Relaxed crystal structures

Rb2FeI4 (P21), relaxed in r2SCAN+U+rVV10:
{"group": "P2_1", "cell": {"a": 7.677, "b": 8.149, "c": 10.208, "beta": 109.69}, "sites": [["Rb", "2a", 0.2026, -0.0004, 0.0428], ["Rb", "2a", 0.2796, 0, 0.5784], ["Fe", "2a", 0.2104, 0.5194, 0.7912], ["I", "2a", 0.0041, 0.7551, 0.2669], ["I", "2a", 0.0303, 0.2663, 0.2776], ["I", "2a", 0.3811, 0.5291, 0.0654], ["I", "2a", 0.4171, 0.5337, 0.6304]]}

CsFeI4 (Pnma), relaxed in r2SCAN+U+rVV10:
{"group": "Pnma", "cell": {"a": 12.636, "b": 8.071, "c": 10.737}, "sites": [["Cs", "4c", 0.1846, 0.25, 0.2007], ["Fe", "4c", 0.0721, 0.25, 0.6878], ["I", "4c", 0.9087, 0.25, 0.5493], ["I", "4c", 0.2485, 0.25, 0.5709], ["I", "8d", 0.0748, 1.0002, 0.8347]]}

FeNbI6 (P1), relaxed in r2SCAN+U+rVV10:
{"group": "P1", "cell": {"a": 6.97, "b": 7.139, "c": 7.737, "alpha": 63.42, "beta": 64.31, "gamma": 60.79}, "sites": [["Fe", "1a", 0, 0, 0], ["Nb", "1a", 0.6772, 0.6478, 0.9978], ["I", "1a", 0.0702, 0.4113, 0.7583], ["I", "1a", 0.2611, 0.8976, 0.2388], ["I", "1a", 0.4243, 0.7577, 0.75], ["I", "1a", 0.5987, 0.2523, 0.2402], ["I", "1a", 0.7664, 0.0583, 0.7564], ["I", "1a", 0.9035, 0.5899, 0.2469]]}

LiFeTiI6 (C2), relaxed in r2SCAN+U+rVV10:
{"group": "C2", "cell": {"a": 7.024, "b": 12.411, "c": 6.808, "beta": 90.42}, "sites": [["Li", "2a", 0, 0, 0], ["Fe", "2a", 0, 0.3366, 0], ["Ti", "2a", 0, 0.6645, 0], ["I", "4c", 0.1565, 0.5018, 0.7589], ["I", "4c", 0.1714, 0.8285, 0.7608], ["I", "4c", 0.1755, 0.1712, 0.7587]]}

Fe2TiI6 (C2/m), relaxed in r2SCAN+U+rVV10:
{"group": "C2/m", "cell": {"a": 7.048, "b": 12.455, "c": 6.778, "beta": 90.16}, "sites": [["Fe", "4g", 0, 0.3362, 0], ["Ti", "2a", 0, 0, 0], ["I", "4i", 0.3406, 0, 0.2429], ["I", "8j", 0.1713, 0.1697, 0.7603]]}

LiFeRuI6 (P312), relaxed in r2SCAN+U+rVV10:
{"group": "P312", "cell": {"a": 6.974, "c": 6.669}, "sites": [["Ru", "1a", 0, 0, 0], ["Fe", "1c", "1/3", "2/3", 0], ["Li", "1e", "2/3", "1/3", 0], ["I", "6l", 0.3127, 0.3225, 0.2337]]}

LiFeTcI6 (C2), relaxed in r2SCAN:
{"group": "C2", "cell": {"a": 7.135, "b": 12.224, "c": 7.054, "beta": 89.76}, "sites": [["Li", "2a", 0, 0, 0], ["Fe", "2a", 0, 0.332, 0], ["Tc", "2a", 0, 0.6678, 0], ["I", "4c", 0.1511, 0.5038, 0.7744], ["I", "4c", 0.1674, 0.8223, 0.7732], ["I", "4c", 0.1819, 0.1734, 0.7764]]}

Fe2MoI6 (P-1), relaxed in r2SCAN+U+rVV10:
{"group": "P-1", "cell": {"a": 6.832, "b": 7.035, "c": 7.156, "alpha": 117.36, "beta": 91.35, "gamma": 91.93}, "sites": [["Fe", "2i", 0, 0.658, 0.3311], ["Mo", "1a", 0, 0, 0], ["I", "2i", 0.2348, 0.0004, 0.3412], ["I", "2i", 0.2391, 0.344, 0.0035], ["I", "2i", 0.2522, 0.6449, 0.6464]]}

FeNbI4F2 (C2/m), relaxed in r2SCAN:
{"group": "C2/m", "cell": {"a": 5.723, "b": 14.602, "c": 5.723, "beta": 90.64}, "sites": [["Fe", "2a", 0, 0, 0], ["Nb", "2d", 0, 0.5, 0.5], ["I", "8j", 0.2497, 0.3657, 0.7496], ["F", "4i", 0.259, 0, 0.7411]]}

FeMoI5 (C2/m), relaxed in r2SCAN+U+rVV10:
{"group": "C2/m", "cell": {"a": 7.04, "b": 22.146, "c": 6.833, "beta": 95.06}, "sites": [["Mo", "2a", 0, 0, 0], ["Mo", "2c", 0, 0, 0.5], ["Fe", "4g", 0, 0.2407, 0], ["I", "4i", 0.3183, 0, 0.2764], ["I", "8j", 0.8308, 0.0871, 0.2361], ["I", "8j", 0.2911, 0.1963, 0.2394]]}

FeMoI5 (Cmme), relaxed in r2SCAN:
{"group": "Cmme", "cell": {"a": 24.356, "b": 6.476, "c": 7.391}, "sites": [["Mo", "4c", 0, 0, 0], ["Fe", "4b", 0.25, 0, 0.5], ["I", "4g", 0, 0.25, 0.3085], ["I", "8n", 0.0809, 0.25, 0.8432], ["I", "8n", 0.1901, 0.25, 0.3013]]}

FeMoI4Cl (C2/m), relaxed in r2SCAN+U+rVV10:
{"group": "C2/m", "cell": {"a": 7.053, "b": 19.637, "c": 6.698, "beta": 89.34}, "sites": [["Mo", "4g", 0, 0.0925, 0], ["Fe", "4g", 0, 0.3062, 0], ["Cl", "4i", 0.1346, 0, 0.2112], ["I", "8j", 0.1605, 0.1963, 0.2395], ["I", "8j", 0.6704, 0.0993, 0.2439]]}
